Relaxed structures from a DFT study of interstitial Co inside the layer in free-standing monolayer 1T-PtSe2

They can include metastable forms and reference structures, such as a clean host or a free molecule. Learned potentials proposed many of the starting structures, and made any amorphous part.

A slab (CoPt25Se50, charge -1, net moment 4 μB), relaxed in r2SCAN+rVV10:
76
Lattice="18.4222 0 0 -9.2111 15.9541 0 0 0 19" pbc="T T F"
Se 7.476 10.289 8.005
Pt 7.175 12.649 7.972
Se 5.283 14.09 8.006
Se 9.286 13.869 8.111
Se 1.818 1.046 8.236
Se 5.512 1.053 8.246
Se 3.686 4.24 8.231
Se 1.856 7.445 8.219
Se 5.545 7.423 8.222
Se 0.008 10.645 8.219
Se 3.731 10.661 8.208
Se -5.553 13.812 8.236
Se -1.853 13.833 8.231
Se 1.834 13.851 8.222
Se 9.2 1.073 8.257
Se 12.879 1.115 8.273
Se 16.558 1.074 8.273
Se 7.373 4.238 8.257
Se -0.007 4.25 8.252
Se 11.055 4.254 8.29
Se 14.732 4.26 8.295
Se -1.841 7.444 8.25
Se 9.249 7.402 8.273
Se 12.899 7.435 8.295
Se -3.69 10.629 8.251
Se 11.053 10.609 8.273
Pt 3.692 6.379 9.549
Pt 1.868 9.586 9.528
Pt 5.565 9.572 9.526
Pt 0.003 12.769 9.549
Pt 3.705 12.794 9.525
Pt 11.046 0.01 9.575
Pt 14.716 0.042 9.595
Pt -1.839 3.197 9.602
Pt 1.835 3.18 9.563
Pt 5.518 3.179 9.57
Pt 9.206 3.186 9.598
Pt 12.896 3.209 9.63
Pt -3.669 6.389 9.609
Pt 0.014 6.389 9.562
Pt 7.375 6.368 9.575
Pt 11.07 6.37 9.63
Pt 9.238 9.529 9.594
Pt -5.519 9.57 9.601
Pt -1.827 9.578 9.561
Pt 11.015 12.745 9.564
Pt -3.696 12.76 9.563
Pt -5.551 15.938 9.562
Pt -1.855 15.95 9.57
Pt 9.178 15.928 9.564
Co 7.362 12.758 10.424
Se 0.006 2.122 10.903
Se 3.67 2.113 10.885
Se 7.353 2.116 10.906
Se 11.046 2.124 10.929
Se -1.812 5.334 10.916
Se 1.85 5.322 10.883
Se 5.518 5.313 10.886
Se 9.205 5.311 10.929
Se -3.654 8.524 10.915
Se 0.033 8.526 10.87
Se 3.7 8.519 10.854
Se 7.366 8.499 10.886
Se -5.528 11.705 10.903
Se -1.833 11.702 10.883
Se 1.861 11.706 10.853
Se -7.404 14.869 10.874
Se -3.703 14.882 10.885
Se -0.007 14.883 10.886
Se 3.676 14.89 10.886
Se 14.748 2.161 10.961
Se 12.925 5.333 10.965
Se 11.089 8.499 10.96
Se 5.376 11.611 10.99
Se 9.338 11.592 11.028
Se 7.341 15.052 11.028

A slab (CoPt25Se50, charge -1, net moment 2 μB), relaxed in r2SCAN+rVV10:
76
Lattice="18.4222 0 0 -9.2111 15.9541 0 0 0 19" pbc="T T F"
Se 16.34 1.323 8.013
Se 9.316 13.489 8.013
Pt 9.032 15.85 7.968
Se 1.929 1.113 8.103
Se 5.502 1.05 8.238
Se 9.202 1.07 8.236
Se 12.891 1.088 8.23
Se 3.66 4.239 8.238
Se 7.355 4.246 8.249
Se 5.528 7.433 8.236
Se 3.699 10.638 8.226
Se 7.388 10.619 8.23
Se 1.851 13.837 8.226
Se 5.576 13.855 8.219
Se -0.022 4.265 8.276
Se 11.044 4.264 8.261
Se 14.722 4.306 8.278
Se 1.836 7.442 8.255
Se 9.216 7.431 8.261
Se 12.898 7.446 8.294
Se -1.848 7.452 8.298
Se -3.681 10.627 8.298
Se 0.002 10.636 8.254
Se 11.091 10.596 8.278
Se -5.528 13.801 8.276
Se -1.847 13.822 8.255
Pt 14.76 0.031 9.537
Pt 3.71 12.778 9.536
Pt 7.408 12.766 9.537
Pt 11.058 0.006 9.555
Pt -1.864 3.233 9.599
Pt 1.81 3.164 9.565
Pt 5.503 3.176 9.564
Pt 9.199 3.188 9.574
Pt 12.889 3.202 9.58
Pt -3.684 6.4 9.633
Pt 0.003 6.388 9.604
Pt 3.677 6.372 9.567
Pt 7.361 6.372 9.574
Pt 11.049 6.378 9.602
Pt -5.51 9.563 9.633
Pt -1.827 9.581 9.612
Pt 1.856 9.581 9.566
Pt 5.535 9.572 9.555
Pt 9.218 9.561 9.58
Pt -7.343 12.722 9.599
Pt -3.677 12.762 9.604
Pt 0.015 12.77 9.566
Pt -5.566 15.939 9.565
Pt -1.853 15.952 9.567
Co 9.197 15.946 10.432
Se 3.65 2.107 10.876
Se 7.351 2.12 10.888
Se 11.047 2.121 10.891
Se 14.73 2.13 10.894
Se 1.847 5.312 10.906
Se 5.512 5.305 10.888
Se 9.196 5.308 10.91
Se 12.888 5.316 10.933
Se 0.03 8.525 10.919
Se 3.692 8.513 10.888
Se 7.361 8.505 10.89
Se 11.049 8.503 10.933
Se -1.813 11.716 10.919
Se 1.874 11.717 10.875
Se 5.542 11.711 10.863
Se 9.21 11.691 10.894
Se -3.686 14.897 10.906
Se 0.008 14.894 10.888
Se 3.702 14.897 10.863
Se -0.027 2.288 11.032
Se -1.831 5.352 10.963
Se -3.655 8.525 10.968
Se -5.491 11.691 10.963
Se -7.242 14.786 11.032
Se 7.216 14.801 11.005

A slab (CoPt25Se50, charge -1, net moment 4 μB), relaxed in HSE06:
76
Lattice="18.4601 0 0 -9.23 15.9869 0 0 0 19" pbc="T T F"
Se 7.492 10.306 8.043
Pt 7.18 12.671 7.957
Se 5.288 14.125 8.043
Se 3.692 4.248 8.242
Se 5.558 7.443 8.24
Se 1.857 7.461 8.235
Se 0.006 10.667 8.235
Se 3.735 10.682 8.233
Se -1.859 13.863 8.241
Se 1.841 13.881 8.24
Se 9.294 13.892 8.158
Se 1.815 1.044 8.255
Se 5.52 1.055 8.257
Se 9.219 1.076 8.269
Se 12.909 1.114 8.294
Se 16.591 1.08 8.303
Se 7.387 4.248 8.269
Se -0.01 4.26 8.268
Se 11.076 4.263 8.303
Se 14.761 4.27 8.313
Se 9.266 7.425 8.294
Se -1.847 7.46 8.266
Se 12.924 7.451 8.313
Se 11.077 10.63 8.303
Se -3.7 10.65 8.268
Se -5.572 13.839 8.255
Pt 3.698 6.391 9.54
Pt 1.868 9.604 9.525
Pt 5.568 9.584 9.531
Pt 0.001 12.796 9.539
Pt 3.7 12.819 9.531
Pt 11.067 0.011 9.569
Pt 14.743 0.053 9.606
Pt -1.844 3.208 9.602
Pt 1.838 3.188 9.554
Pt 5.528 3.186 9.559
Pt 9.224 3.193 9.589
Pt 12.92 3.217 9.624
Pt -3.678 6.403 9.605
Pt 0.013 6.403 9.555
Pt 7.39 6.381 9.57
Pt 11.092 6.382 9.624
Pt 9.264 9.543 9.606
Pt -5.528 9.588 9.602
Pt -1.833 9.599 9.555
Pt -3.704 12.787 9.554
Pt 11.045 12.768 9.576
Pt -5.564 15.971 9.556
Pt -1.86 15.983 9.559
Pt 9.196 15.97 9.576
Co 7.384 12.789 10.441
Se 0.029 8.543 10.842
Se 3.702 8.531 10.829
Se 1.855 11.73 10.829
Se 0.008 2.134 10.88
Se 3.677 2.119 10.854
Se 7.367 2.121 10.874
Se 11.065 2.13 10.9
Se 14.773 2.176 10.94
Se 1.854 5.332 10.852
Se 5.528 5.322 10.855
Se 9.223 5.32 10.9
Se 12.95 5.345 10.938
Se -1.817 5.35 10.891
Se -3.659 8.541 10.891
Se 7.38 8.51 10.868
Se 11.117 8.509 10.94
Se -5.532 11.729 10.88
Se -1.84 11.729 10.851
Se -7.415 14.903 10.857
Se -3.71 14.914 10.853
Se -0.011 14.915 10.854
Se 3.676 14.925 10.868
Se 5.346 11.613 10.99
Se 9.405 11.589 11.043
Se 7.355 15.139 11.043

A slab (CoPt25Se50, charge -1, net moment 2 μB), relaxed in HSE06:
76
Lattice="18.4601 0 0 -9.23 15.9869 0 0 0 19" pbc="T T F"
Pt 9.032 15.873 7.953
Se 16.366 1.333 8.05
Se 9.337 13.506 8.05
Se 1.915 1.106 8.153
Se 9.219 1.074 8.249
Se 12.919 1.091 8.249
Se 5.539 7.447 8.249
Se 7.404 10.643 8.249
Se 3.704 10.659 8.243
Se 1.853 13.865 8.243
Se 5.582 13.881 8.244
Se 5.505 1.05 8.26
Se 3.662 4.242 8.259
Se -0.024 4.277 8.307
Se 7.368 4.254 8.264
Se 11.065 4.274 8.278
Se 14.755 4.311 8.301
Se 9.234 7.447 8.278
Se -1.853 7.468 8.32
Se 1.836 7.458 8.274
Se 12.922 7.461 8.311
Se -3.69 10.648 8.32
Se 11.111 10.623 8.302
Se -0.001 10.658 8.273
Se -5.538 13.827 8.308
Se -1.853 13.848 8.274
Pt 11.077 0.007 9.548
Pt 14.778 0.03 9.541
Pt 5.545 9.59 9.548
Pt 3.714 12.802 9.534
Pt 7.415 12.783 9.541
Pt -1.871 3.25 9.612
Pt 1.812 3.18 9.577
Pt 5.512 3.182 9.561
Pt 9.216 3.195 9.567
Pt 12.914 3.209 9.578
Pt -3.694 6.415 9.631
Pt 0.002 6.405 9.607
Pt 3.684 6.386 9.56
Pt 7.374 6.384 9.567
Pt 11.07 6.391 9.598
Pt -5.522 9.58 9.631
Pt -1.832 9.601 9.611
Pt 1.859 9.6 9.562
Pt 9.236 9.58 9.578
Pt -7.351 12.742 9.612
Pt -3.682 12.786 9.608
Pt 0.013 12.797 9.562
Pt -5.57 15.966 9.578
Pt -1.857 15.985 9.56
Co 9.223 15.982 10.44
Se 1.875 11.74 10.849
Se 5.548 11.729 10.838
Se 3.702 14.927 10.838
Se 3.661 2.114 10.859
Se 7.366 2.125 10.86
Se 11.066 2.126 10.863
Se 14.754 2.136 10.877
Se 1.854 5.33 10.884
Se 5.523 5.317 10.86
Se 9.212 5.319 10.882
Se 12.912 5.328 10.908
Se -1.84 5.373 10.946
Se -3.664 8.543 10.945
Se 0.03 8.547 10.897
Se 3.7 8.529 10.859
Se 7.374 8.521 10.863
Se 11.07 8.518 10.908
Se -5.497 11.707 10.946
Se -1.813 11.739 10.897
Se 9.226 11.709 10.877
Se -3.687 14.928 10.884
Se 0.006 14.926 10.859
Se -0.028 2.347 11.046
Se -7.211 14.789 11.047
Se 7.191 14.809 11.005

A slab (CoPt25Se50, charge -1, net moment 2 μB), relaxed in HSE06:
76
Lattice="18.4601 0 0 -9.23 15.9869 0 0 0 19" pbc="T T F"
Se 7.492 10.307 8.048
Pt 7.184 12.672 7.955
Se 5.29 14.123 8.048
Se 3.693 4.249 8.247
Se 5.558 7.444 8.246
Se 1.858 7.461 8.24
Se 0.007 10.667 8.24
Se 3.735 10.682 8.241
Se -1.858 13.863 8.246
Se 1.842 13.881 8.245
Se 9.297 13.894 8.157
Se 1.817 1.045 8.258
Se 5.521 1.056 8.263
Se 9.219 1.075 8.275
Se 12.909 1.113 8.298
Se 16.59 1.08 8.306
Se 7.387 4.248 8.275
Se -0.01 4.26 8.272
Se 11.076 4.263 8.307
Se 14.761 4.27 8.317
Se 9.265 7.425 8.298
Se -1.847 7.46 8.271
Se 12.924 7.451 8.317
Se 11.076 10.63 8.306
Se -3.699 10.65 8.272
Se -5.571 13.84 8.258
Pt 3.698 6.392 9.545
Pt 1.868 9.604 9.531
Pt 5.568 9.584 9.538
Pt 0.001 12.796 9.544
Pt 3.701 12.819 9.537
Pt 11.068 0.011 9.575
Pt 14.743 0.052 9.609
Pt -1.844 3.208 9.605
Pt 1.838 3.188 9.558
Pt 5.528 3.186 9.565
Pt 9.224 3.193 9.594
Pt 12.92 3.217 9.628
Pt -3.678 6.403 9.608
Pt 0.013 6.403 9.56
Pt 7.39 6.382 9.575
Pt 11.092 6.382 9.628
Pt 9.263 9.544 9.609
Pt -5.528 9.588 9.605
Pt -1.833 9.599 9.56
Pt -3.704 12.787 9.558
Pt 11.044 12.768 9.578
Pt -5.564 15.971 9.56
Pt -1.86 15.983 9.565
Pt 9.196 15.97 9.578
Co 7.378 12.786 10.44
Se 0.028 8.543 10.847
Se 3.702 8.531 10.835
Se 1.855 11.73 10.835
Se 0.008 2.133 10.883
Se 3.677 2.119 10.858
Se 7.367 2.121 10.88
Se 11.066 2.13 10.904
Se 14.773 2.175 10.943
Se -1.817 5.349 10.895
Se 1.853 5.331 10.857
Se 5.528 5.323 10.86
Se 9.224 5.32 10.905
Se 12.95 5.345 10.942
Se -3.66 8.541 10.895
Se 7.38 8.511 10.874
Se 11.116 8.509 10.943
Se -5.533 11.73 10.883
Se -1.84 11.729 10.856
Se -7.415 14.903 10.859
Se -3.71 14.914 10.858
Se -0.01 14.915 10.86
Se 3.677 14.925 10.873
Se 5.345 11.612 11
Se 9.403 11.59 11.045
Se 7.356 15.138 11.045

A slab (CoPt25Se50, charge -2, net moment 3 μB), relaxed in r2SCAN+rVV10:
76
Lattice="18.4222 0 0 -9.2111 15.9541 0 0 0 19" pbc="T T F"
Pt 7.369 12.756 7.964
Se 7.373 10.373 8.062
Se 5.306 13.956 8.072
Se 9.436 13.953 8.068
Se 16.581 1.041 8.295
Se 1.854 1.072 8.287
Se 5.536 1.066 8.301
Se 9.207 1.066 8.303
Se 12.887 1.073 8.291
Se 0.009 4.244 8.279
Se 3.697 4.247 8.289
Se 7.372 4.245 8.301
Se 11.046 4.247 8.293
Se 14.732 4.244 8.282
Se -1.84 7.444 8.266
Se 1.857 7.443 8.278
Se 5.525 7.431 8.287
Se 9.219 7.43 8.29
Se 12.886 7.442 8.281
Se -3.686 10.647 8.28
Se 0.008 10.647 8.28
Se 3.707 10.647 8.294
Se 11.036 10.646 8.296
Se -5.511 13.828 8.29
Se -1.839 13.837 8.293
Se 1.831 13.83 8.291
Pt 7.371 -0.001 9.63
Pt 11.056 -0.001 9.619
Pt -1.84 3.188 9.604
Pt 1.843 3.192 9.618
Pt 5.529 3.19 9.627
Pt 9.213 3.19 9.63
Pt 12.9 3.192 9.623
Pt -3.68 6.381 9.599
Pt 0.001 6.381 9.597
Pt 3.684 6.381 9.618
Pt 7.371 6.381 9.615
Pt 11.059 6.381 9.622
Pt -5.525 9.572 9.604
Pt -1.839 9.57 9.598
Pt 1.846 9.572 9.603
Pt 5.54 9.568 9.6
Pt 9.204 9.568 9.602
Pt -7.37 12.771 9.602
Pt -3.681 12.759 9.621
Pt 0.002 12.76 9.622
Pt 3.69 12.772 9.604
Pt -9.202 15.945 9.6
Pt 5.521 15.947 9.604
Pt -5.525 15.952 9.616
Co 7.369 12.763 10.41
Se 3.679 2.127 10.945
Se 11.063 2.128 10.948
Se -1.839 5.32 10.921
Se 1.827 5.327 10.942
Se 5.524 5.323 10.944
Se 9.218 5.323 10.947
Se 12.917 5.327 10.946
Se -3.679 8.507 10.921
Se 0.001 8.506 10.92
Se 7.371 8.514 10.921
Se -1.84 11.677 10.945
Se -7.374 14.886 10.921
Se -3.686 14.882 10.946
Se 0.004 14.882 10.948
Se 3.692 14.886 10.925
Se 7.37 2.126 10.958
Se -0.009 2.154 10.951
Se 14.753 2.156 10.955
Se 3.655 8.503 10.951
Se 11.089 8.503 10.955
Se 5.398 11.621 11.035
Se 9.345 11.622 11.036
Se -5.506 11.673 10.952
Se 1.827 11.673 10.953
Se 7.372 15.043 11.035

A slab (CoPt25Se50, charge -2, net moment 3 μB), relaxed in HSE06:
76
Lattice="18.4601 0 0 -9.23 15.9869 0 0 0 19" pbc="T T F"
Pt 7.382 12.789 7.955
Se 7.385 10.401 8.111
Se 5.314 13.985 8.109
Se 9.452 13.983 8.11
Se 16.614 1.042 8.318
Se 1.851 1.069 8.3
Se 5.544 1.069 8.304
Se 9.224 1.069 8.304
Se 12.917 1.07 8.301
Se 0.008 4.252 8.283
Se 3.704 4.256 8.291
Se 7.384 4.257 8.304
Se 11.064 4.256 8.292
Se 14.761 4.252 8.284
Se -1.846 7.46 8.266
Se 1.86 7.459 8.284
Se 5.538 7.455 8.302
Se 9.231 7.455 8.302
Se 12.91 7.459 8.285
Se -3.697 10.669 8.285
Se 0.006 10.669 8.284
Se 3.713 10.67 8.319
Se 11.057 10.668 8.32
Se -5.532 13.857 8.301
Se -1.846 13.869 8.291
Se 1.841 13.857 8.301
Pt 0.009 0.001 9.607
Pt 3.691 -0.001 9.603
Pt 7.384 0 9.609
Pt 11.077 -0.001 9.603
Pt 14.759 0.002 9.608
Pt -1.846 3.198 9.592
Pt 1.846 3.2 9.6
Pt 5.538 3.197 9.608
Pt 9.23 3.197 9.609
Pt 12.922 3.201 9.602
Pt -3.69 6.395 9.577
Pt -0.001 6.395 9.576
Pt 3.689 6.393 9.601
Pt 7.384 6.395 9.604
Pt 11.08 6.393 9.602
Pt -5.536 9.591 9.593
Pt -1.845 9.59 9.577
Pt 1.846 9.592 9.592
Pt 5.542 9.583 9.609
Pt 9.228 9.582 9.609
Pt -7.377 12.796 9.608
Pt -3.689 12.787 9.602
Pt -0.003 12.787 9.601
Pt 3.686 12.797 9.608
Co 7.385 12.789 10.421
Se 3.686 2.135 10.906
Se 7.384 2.131 10.917
Se 11.082 2.135 10.906
Se -0.007 2.172 10.92
Se 14.776 2.173 10.921
Se -1.845 5.337 10.879
Se 1.829 5.339 10.901
Se 5.532 5.332 10.906
Se 9.236 5.332 10.907
Se 12.94 5.339 10.902
Se -3.683 8.521 10.88
Se -0.007 8.521 10.879
Se 3.653 8.512 10.921
Se 7.384 8.525 10.901
Se 11.117 8.511 10.923
Se -5.506 11.696 10.922
Se -1.846 11.703 10.902
Se 1.814 11.696 10.921
Se -7.383 14.921 10.899
Se -3.692 14.914 10.906
Se 0 14.914 10.906
Se 3.691 14.922 10.9
Se 5.359 11.621 11.045
Se 9.41 11.62 11.045
Se 7.384 15.128 11.044

A slab (CoPt25Se50, charge +2, net moment 3 μB), relaxed in HSE06:
76
Lattice="18.4601 0 0 -9.23 15.9869 0 0 0 19" pbc="T T F"
Pt 7.382 12.788 7.929
Se 7.382 10.426 8.005
Se 5.337 13.969 8.006
Se 9.428 13.969 8.004
Se 1.828 1.046 8.235
Se 12.937 1.046 8.236
Se 5.527 1.059 8.228
Se 9.238 1.059 8.229
Se 3.676 4.27 8.243
Se 7.382 4.272 8.229
Se 11.088 4.27 8.243
Se 5.544 7.484 8.236
Se 9.221 7.483 8.236
Se -5.564 13.849 8.235
Se -1.847 13.838 8.243
Se 1.869 13.848 8.236
Se 16.612 1.042 8.26
Se -0.019 4.264 8.274
Se 14.783 4.263 8.274
Se -1.848 7.459 8.287
Se 1.834 7.473 8.274
Se 12.93 7.473 8.274
Se -3.7 10.641 8.273
Se 0.005 10.64 8.273
Se 3.709 10.667 8.26
Se 11.055 10.667 8.259
Pt 5.535 3.197 9.53
Pt 9.229 3.197 9.53
Pt 7.382 6.402 9.541
Pt -5.547 15.981 9.541
Pt -1.848 15.984 9.53
Pt 1.852 15.981 9.542
Pt 1.84 3.188 9.552
Pt 12.925 3.188 9.553
Pt 16.612 3.178 9.582
Pt -0.001 6.392 9.583
Pt 3.694 6.401 9.553
Pt 11.07 6.401 9.553
Pt 14.765 6.392 9.583
Pt -1.848 9.592 9.583
Pt 1.859 9.599 9.582
Pt 5.556 9.613 9.569
Pt 9.208 9.614 9.568
Pt 12.905 9.6 9.581
Pt -3.702 12.788 9.552
Pt 0.007 12.787 9.552
Pt 3.719 12.793 9.569
Pt 11.045 12.794 9.567
Pt 5.546 15.956 9.568
Pt 9.219 15.957 9.568
Co 7.381 12.787 10.503
Se 3.697 2.124 10.839
Se 7.382 2.13 10.826
Se 11.067 2.124 10.84
Se 5.545 5.325 10.839
Se 9.22 5.324 10.84
Se -3.695 14.928 10.839
Se 0 14.928 10.839
Se 0.012 2.098 10.861
Se 14.753 2.097 10.861
Se -1.848 5.312 10.886
Se 1.859 5.318 10.863
Se 12.905 5.319 10.864
Se -3.707 8.532 10.886
Se 0.011 8.532 10.886
Se 3.725 8.529 10.861
Se 7.382 8.523 10.881
Se 11.039 8.53 10.86
Se -1.848 11.74 10.863
Se -5.561 11.751 10.86
Se 1.865 11.75 10.861
Se -7.384 14.921 10.88
Se 3.689 14.92 10.882
Se 5.329 11.603 11.071
Se 9.435 11.604 11.067
Se 7.383 15.157 11.068

A slab (CoPt25Se50, charge +1, net moment 4 μB), relaxed in HSE06:
76
Lattice="18.4601 0 0 -9.23 15.9869 0 0 0 19" pbc="T T F"
Pt 7.473 12.715 7.94
Se 7.286 10.352 7.99
Se 9.404 14.089 8.02
Se 5.433 13.938 8.062
Se 12.957 1.045 8.218
Se 5.536 1.067 8.225
Se 9.25 1.054 8.214
Se 7.382 4.257 8.224
Se 11.088 4.26 8.218
Se 5.52 7.445 8.248
Se 9.209 7.461 8.208
Se 12.923 7.471 8.232
Se 0.008 10.64 8.249
Se -3.703 10.652 8.228
Se 11.038 10.676 8.214
Se -1.839 13.847 8.213
Se 1.89 13.841 8.211
Se -5.562 13.872 8.207
Se 1.842 1.088 8.253
Se 16.636 1.081 8.272
Se -0.007 4.276 8.291
Se 3.681 4.267 8.259
Se 14.787 4.27 8.259
Se -1.847 7.462 8.269
Se 1.834 7.46 8.285
Se 3.703 10.635 8.261
Pt 3.692 0.005 9.535
Pt 5.542 3.193 9.538
Pt 9.238 3.188 9.517
Pt 12.931 3.189 9.531
Pt 7.381 6.385 9.534
Pt 11.067 6.398 9.518
Pt 9.197 9.6 9.52
Pt 12.894 9.609 9.525
Pt -3.703 12.796 9.512
Pt 0.016 12.789 9.521
Pt 3.741 12.775 9.538
Pt 11.038 12.812 9.518
Pt -1.836 15.983 9.515
Pt 1.871 15.974 9.518
Pt 5.573 15.967 9.549
Pt 0.009 0.031 9.587
Pt -1.846 3.205 9.59
Pt 1.845 3.209 9.58
Pt -0.01 6.404 9.591
Pt 3.683 6.388 9.576
Pt 14.756 6.405 9.557
Pt -1.857 9.602 9.551
Pt 1.847 9.593 9.578
Pt 5.524 9.562 9.579
Co 7.378 12.796 10.491
Se 7.397 2.122 10.822
Se 11.082 2.117 10.818
Se 14.752 2.11 10.85
Se 9.232 5.319 10.821
Se 12.901 5.326 10.835
Se 11.033 8.537 10.807
Se -3.725 8.551 10.845
Se -1.851 11.749 10.825
Se -5.574 11.759 10.802
Se 1.869 11.754 10.834
Se -3.686 14.923 10.817
Se 0.016 14.922 10.813
Se 3.716 14.908 10.84
Se 0.009 2.146 10.897
Se 3.705 2.127 10.854
Se -1.868 5.341 10.885
Se 1.841 5.335 10.894
Se 5.548 5.317 10.852
Se -0.014 8.55 10.878
Se 3.69 8.515 10.887
Se 7.389 8.507 10.86
Se -7.373 14.923 10.861
Se 5.343 11.583 11.05
Se 9.429 11.601 11.01
Se 7.402 15.163 11.06

A slab (CoPt25Se50, net moment 3 μB), relaxed in HSE06:
76
Lattice="18.4601 0 0 -9.23 15.9869 0 0 0 19" pbc="T T F"
Se 7.586 10.315 7.977
Pt 7.136 12.642 8.01
Se 5.348 14.198 7.983
Se 3.686 4.249 8.149
Se 3.748 10.69 8.133
Se 9.215 13.848 8.065
Se -1.861 13.857 8.149
Se 1.786 1.025 8.155
Se 5.509 1.048 8.162
Se 9.224 1.079 8.194
Se 12.913 1.134 8.247
Se 16.566 1.099 8.242
Se 7.393 4.25 8.193
Se -0.024 4.268 8.198
Se 9.285 7.417 8.246
Se -1.846 7.461 8.216
Se 1.858 7.469 8.15
Se 5.582 7.456 8.151
Se -3.7 10.635 8.197
Se 11.08 10.599 8.241
Se 0.013 10.663 8.15
Se -5.604 13.824 8.154
Se 1.865 13.895 8.152
Se 11.086 4.268 8.257
Se 14.763 4.282 8.281
Se 12.936 7.446 8.28
Pt 3.71 6.396 9.442
Pt 1.886 9.615 9.434
Pt 5.594 9.604 9.44
Pt 0.01 12.803 9.442
Pt 3.732 12.831 9.441
Pt 11.067 0.017 9.502
Pt 1.833 3.179 9.458
Pt 5.523 3.181 9.466
Pt 9.221 3.192 9.523
Pt 0.024 6.408 9.488
Pt 7.394 6.378 9.501
Pt -1.823 9.606 9.487
Pt 11.009 12.75 9.486
Pt -3.715 12.787 9.457
Pt 9.163 15.95 9.487
Pt -5.583 15.961 9.455
Pt -1.868 15.981 9.466
Pt 14.736 0.081 9.575
Pt -1.842 3.217 9.555
Pt 12.92 3.227 9.587
Pt -3.667 6.409 9.572
Pt 11.101 6.377 9.587
Pt 9.285 9.522 9.574
Pt -5.52 9.585 9.554
Co 7.395 12.795 10.51
Se 3.74 8.542 10.72
Se 1.884 11.757 10.72
Se 0.022 2.101 10.787
Se 3.671 2.105 10.752
Se 7.354 2.114 10.787
Se 11.055 2.127 10.844
Se 1.876 5.323 10.757
Se 5.525 5.315 10.765
Se 9.215 5.312 10.844
Se -1.793 5.355 10.845
Se 7.375 8.505 10.81
Se -3.644 8.559 10.844
Se 0.055 8.558 10.765
Se -5.554 11.758 10.785
Se -1.837 11.753 10.756
Se -7.437 14.89 10.761
Se -3.725 14.916 10.751
Se -0.018 14.916 10.765
Se 3.67 14.923 10.811
Se 14.774 2.185 10.906
Se 12.955 5.348 10.906
Se 11.125 8.504 10.905
Se 5.335 11.605 10.943
Se 9.427 11.568 11.022
Se 7.349 15.168 11.023

A slab (CoPt25Se50, charge -1, net moment 4 μB), relaxed in HSE06:
76
Lattice="18.4601 0 0 -9.23 15.9869 0 0 0 19" pbc="T T F"
Se 7.273 10.298 8.032
Pt 7.585 12.665 7.956
Se 9.47 14.126 8.047
Se 11.072 4.25 8.242
Se 9.207 7.443 8.237
Se 12.908 7.463 8.235
Se -3.701 10.669 8.235
Se 11.031 10.685 8.231
Se -5.537 13.885 8.241
Se -1.837 13.866 8.243
Se 5.473 13.897 8.161
Se 12.949 1.048 8.256
Se 1.855 1.117 8.297
Se 5.544 1.078 8.273
Se 9.243 1.058 8.259
Se 16.634 1.085 8.306
Se 7.376 4.249 8.27
Se 0.004 4.273 8.319
Se 3.688 4.265 8.307
Se 14.775 4.263 8.271
Se 5.498 7.426 8.294
Se -1.847 7.462 8.27
Se 1.84 7.453 8.318
Se 3.688 10.633 8.303
Se 0.005 10.652 8.27
Se 1.877 13.843 8.255
Pt 11.066 6.394 9.539
Pt 9.197 9.585 9.527
Pt 12.897 9.607 9.524
Pt -7.398 12.822 9.53
Pt -3.697 12.799 9.539
Pt 3.696 0.014 9.573
Pt 7.394 -0.001 9.561
Pt 0.02 0.055 9.607
Pt -1.852 3.211 9.606
Pt 1.845 3.22 9.629
Pt 5.541 3.196 9.592
Pt 9.236 3.189 9.56
Pt 12.926 3.191 9.556
Pt -0.018 6.406 9.61
Pt 3.673 6.385 9.628
Pt 7.375 6.383 9.568
Pt 14.752 6.406 9.558
Pt 5.502 9.545 9.604
Pt -1.863 9.602 9.558
Pt 1.833 9.591 9.605
Pt 0.009 12.79 9.555
Pt 3.721 12.771 9.576
Pt 1.869 15.974 9.557
Pt 5.568 15.974 9.577
Co 7.378 12.793 10.436
Se -3.726 8.547 10.843
Se 11.061 8.534 10.827
Se -5.553 11.733 10.828
Se 3.7 2.132 10.904
Se 7.399 2.124 10.876
Se 11.087 2.122 10.855
Se 14.755 2.137 10.883
Se -0.009 2.177 10.944
Se 1.815 5.348 10.944
Se 5.543 5.323 10.902
Se 9.237 5.326 10.854
Se 12.91 5.335 10.853
Se -1.88 5.354 10.896
Se -0.036 8.545 10.895
Se 3.65 8.512 10.941
Se 7.387 8.513 10.865
Se -1.857 11.733 10.853
Se 1.838 11.734 10.88
Se -7.374 14.925 10.869
Se -3.685 14.917 10.856
Se 0.014 14.917 10.854
Se 3.719 14.906 10.857
Se 5.361 11.59 11.043
Se 9.416 11.614 10.987
Se 7.408 15.141 11.044
